Relaxed structures: P4/nmm AcOBr(001) on F-43m InAs(100)

2 cells of AcOBr(001) on 2 of InAs(100), with [1-10] along [001]; the film is strained by +0.2% and +0.2% in the plane and −0.1% along its normal. The learned potential PET-MAD placed the film on the substrate, for up to three pairs of terminations. DFT then relaxed up to 6 Å on each side of the interface, with the rest of the substrate held and the rest of the film rigid, and the same atoms of each slab alone.

The interface (12 Ac, 16 As, 12 Br, 16 In and 12 O atoms), relaxed in r2SCAN+rVV10:
68
Lattice="4.3047 4.3047 0 -4.3047 4.3047 0 0 0 57.6" pbc="T T F"
In -4.298 4.301 6.683
As -1.806 4.308 6.809
As 1.816 4.307 6.809
In -2.152 2.154 8.408
In 2.153 2.156 8.409
As 0 2.145 9.944
As 0 6.464 9.945
In 0 0 11.454
In 0 4.305 11.454
As -2.152 4.305 12.976
As 2.152 4.305 12.976
In -2.152 2.152 14.498
In 2.152 2.152 14.498
As 0 2.152 16.02
As 0 6.457 16.02
In 0 0 17.542
In 0 4.305 17.542
As -2.152 4.305 19.064
As 2.152 4.305 19.064
In -2.152 2.152 20.586
In 2.152 2.152 20.586
As 0 2.152 22.108
As 0 6.457 22.108
In 0 0 23.629
In 0 4.305 23.629
As -2.139 4.302 25.145
As 2.139 4.302 25.145
In -2.152 6.454 26.681
In 2.153 6.454 26.681
As 0.001 1.81 28.266
As 0.001 6.791 28.266
In 0.001 4.3 28.452
Br -2.11 4.298 30.623
Br 2.11 4.298 30.623
Ac 0 2.14 32.075
Ac 0.001 6.453 32.075
O 0 4.296 33.325
O -2.152 6.449 33.317
O 2.153 6.449 33.317
O 0 8.601 33.303
Ac -2.149 4.296 34.555
Ac 2.15 4.296 34.555
Br 0.001 2.143 36.034
Br 0.001 6.448 36.034
Br -2.15 4.297 38.056
Br 2.155 4.297 38.056
Ac 0.003 2.145 39.547
Ac 0.003 6.45 39.547
O -0.001 4.299 40.791
O -2.149 6.447 40.791
O 2.156 6.447 40.791
O -0.001 8.603 40.791
Ac -2.152 4.296 42.035
Ac 2.153 4.296 42.035
Br 0.001 2.143 43.526
Br 0.001 6.448 43.526
Br -2.15 4.297 45.548
Br 2.155 4.297 45.548
Ac 0.002 2.146 47.002
Ac 0.002 6.451 47.002
O -2.142 2.148 48.242
O -4.297 4.303 48.242
O 0.007 4.303 48.242
O -2.142 6.453 48.242
Ac -2.15 4.302 49.465
Ac 2.155 4.302 49.465
Br -0.003 2.151 51.018
Br -0.003 6.456 51.018

The strained slab of P4/nmm AcOBr(001) alone (12 Ac, 12 Br and 12 O atoms), relaxed in r2SCAN+rVV10:
36
Lattice="4.3047 4.3047 0 -4.3047 4.3047 0 0 0 33.6" pbc="T T F"
Br -2.153 4.286 6.53
Br 2.151 4.286 6.53
Ac -0.001 2.134 8.089
Ac -0.001 6.439 8.089
O 0 4.286 9.33
O -2.152 6.438 9.33
O 2.152 6.438 9.33
O 0 8.59 9.33
Ac -2.153 4.286 10.564
Ac 2.151 4.286 10.564
Br -0.002 2.132 12.044
Br -0.001 6.436 12.044
Br -2.152 4.286 14.065
Br 2.153 4.286 14.065
Ac 0.001 2.134 15.556
Ac 0.001 6.438 15.556
O -0.003 4.287 16.801
O -2.151 6.435 16.8
O 2.154 6.435 16.8
O -0.003 8.592 16.801
Ac -2.154 4.284 18.045
Ac 2.151 4.284 18.045
Br -0.002 2.132 19.536
Br -0.001 6.436 19.536
Br -2.152 4.286 21.557
Br 2.153 4.286 21.557
Ac 0 2.135 23.011
Ac 0 6.439 23.011
O 0.005 4.292 24.251
O -2.144 6.441 24.251
O 2.16 6.441 24.251
O 0.005 8.596 24.251
Ac -2.152 4.291 25.474
Ac 2.153 4.291 25.474
Br -0.005 2.139 27.027
Br -0.005 6.444 27.027

The interface (12 Ac, 16 As, 12 Br, 16 In and 12 O atoms), relaxed in r2SCAN+rVV10:
68
Lattice="4.3047 4.3047 0 -4.3047 4.3047 0 0 0 60.48" pbc="T T F"
As 2.148 4.309 6.628
In 2.151 2.656 8.544
In 2.152 5.948 8.558
As 0.004 2.158 9.998
As -0.005 6.462 9.997
In -4.281 4.311 11.545
In -0.024 4.31 11.545
As -2.152 4.305 13.057
As 2.152 4.305 13.057
In -2.152 2.152 14.579
In 2.152 2.152 14.579
As 0 2.152 16.101
As 0 6.457 16.101
In 0 0 17.623
In 0 4.305 17.623
As -2.152 4.305 19.145
As 2.152 4.305 19.145
In -2.152 2.152 20.667
In 2.152 2.152 20.667
As 0 2.152 22.189
As 0 6.457 22.189
In 0 0 23.711
In 0 4.305 23.711
As -2.152 4.305 25.233
As 2.152 4.305 25.233
In 2.152 2.158 26.718
In 2.152 6.444 26.795
As 0.049 2.329 28.286
As -0.05 6.634 28.286
In -3.856 4.53 29.773
In -0.451 4.53 29.774
As -2.154 3.51 31.353
Br 0.065 2.07 33.419
Br -0.07 6.376 33.419
Ac -2.155 4.246 34.925
Ac 2.15 4.247 34.975
O 0 4.251 36.193
O -2.155 6.406 36.2
O 2.149 6.399 36.186
O -0.006 8.555 36.193
Ac -0.003 2.099 37.43
Ac -0.003 6.404 37.43
Br -2.155 4.254 38.92
Br 2.149 4.254 38.92
Br -0.001 2.103 40.942
Br -0.001 6.408 40.942
Ac -2.153 4.255 42.433
Ac 2.151 4.255 42.433
O 0 4.253 43.677
O -2.157 6.409 43.677
O 2.148 6.409 43.677
O 0 8.557 43.677
Ac -0.003 2.101 44.921
Ac -0.003 6.406 44.921
Br -2.155 4.254 46.412
Br 2.149 4.254 46.412
Br -0.001 2.103 48.434
Br -0.001 6.408 48.434
Ac -2.154 4.256 49.888
Ac 2.15 4.256 49.888
O 0.007 4.258 51.127
O -2.148 6.413 51.127
O 2.156 6.413 51.127
O 0.007 8.563 51.127
Ac -0.001 2.108 52.35
Ac -0.001 6.413 52.35
Br -2.159 4.261 53.904
Br 2.145 4.261 53.904
